Relaxed structures: F-43m TiCoSb(110) on F-43m BN(110)

3 cells of TiCoSb(110) on 8 of BN(110), with [1-1-2] along [001]; the film is strained by +1.0% and +1.0% in the plane and −0.6% along its normal. The learned potential PET-MAD placed the film on the substrate, for up to three pairs of terminations. DFT then relaxed up to 6 Å on each side of the interface, with the rest of the substrate held and the rest of the film rigid, and the same atoms of each slab alone.

The strained slab of F-43m TiCoSb(110) alone (33 Co, 33 Sb and 33 Ti atoms), relaxed in r2SCAN+rVV10:
99
Lattice="0 7.2211 0 -10.2122 0 0 0 0 34.56" pbc="T T F"
Sb -7.579 1.177 6.84
Sb -0.771 3.584 6.84
Sb -4.175 5.991 6.84
Co -4.98 1.24 7.226
Ti -2.454 1.199 7.198
Co -8.384 3.647 7.226
Ti -5.859 3.606 7.198
Ti -9.263 6.013 7.198
Co -1.575 6.055 7.226
Ti -5.768 0.126 9.009
Ti -9.172 2.533 9.009
Ti -2.364 4.94 9.009
Co -8.384 0.039 9.057
Sb -0.665 0.122 9.136
Co -1.576 2.446 9.057
Sb -4.069 2.529 9.136
Sb -7.473 4.936 9.136
Co -4.98 4.853 9.057
Sb -7.498 1.292 11.106
Co -4.945 1.292 11.146
Ti -2.396 1.282 11.143
Co -8.349 3.699 11.146
Ti -5.8 3.689 11.143
Sb -0.69 3.699 11.106
Ti -9.204 6.097 11.143
Sb -4.094 6.106 11.106
Co -1.541 6.106 11.146
Co -8.347 0.089 13.176
Ti -5.792 0.095 13.176
Sb -0.68 0.098 13.175
Ti -9.196 2.502 13.176
Sb -4.084 2.505 13.175
Co -1.539 2.496 13.176
Sb -7.488 4.912 13.175
Co -4.943 4.903 13.176
Ti -2.388 4.909 13.176
Sb -7.488 1.302 15.228
Co -4.943 1.292 15.229
Ti -2.388 1.299 15.229
Co -8.347 3.7 15.229
Ti -5.792 3.706 15.229
Sb -0.68 3.709 15.228
Ti -9.196 6.113 15.229
Sb -4.084 6.116 15.228
Co -1.539 6.107 15.229
Co -8.347 0.089 17.282
Ti -5.792 0.095 17.282
Sb -0.68 0.098 17.281
Ti -9.196 2.502 17.282
Sb -4.084 2.505 17.281
Co -1.539 2.496 17.282
Sb -7.488 4.912 17.281
Co -4.943 4.903 17.282
Ti -2.388 4.909 17.282
Sb -7.488 1.302 19.334
Co -4.943 1.292 19.335
Ti -2.388 1.299 19.335
Co -8.347 3.7 19.335
Ti -5.792 3.706 19.335
Sb -0.68 3.709 19.334
Ti -9.196 6.113 19.335
Sb -4.084 6.116 19.334
Co -1.539 6.107 19.335
Co -8.347 0.089 21.388
Ti -5.792 0.095 21.388
Sb -0.68 0.098 21.387
Ti -9.196 2.502 21.388
Sb -4.084 2.505 21.387
Co -1.539 2.496 21.388
Sb -7.488 4.912 21.387
Co -4.943 4.903 21.388
Ti -2.388 4.909 21.388
Sb -7.494 1.296 23.448
Co -4.949 1.286 23.399
Ti -2.391 1.294 23.41
Co -8.353 3.692 23.399
Ti -5.795 3.701 23.41
Sb -0.686 3.703 23.448
Ti -9.199 6.108 23.41
Sb -4.09 6.11 23.448
Co -1.545 6.1 23.399
Sb -0.684 0.1 25.426
Sb -4.088 2.507 25.426
Sb -7.492 4.914 25.426
Co -8.382 0.046 25.477
Ti -5.788 0.101 25.542
Ti -9.192 2.508 25.542
Co -1.574 2.453 25.477
Co -4.978 4.86 25.477
Ti -2.384 4.915 25.542
Co -4.99 1.228 27.334
Co -8.394 3.635 27.334
Co -1.586 6.042 27.334
Ti -2.437 1.234 27.367
Ti -5.84 3.641 27.367
Ti -9.245 6.048 27.367
Sb -7.55 1.218 27.681
Sb -0.741 3.625 27.681
Sb -4.145 6.032 27.681
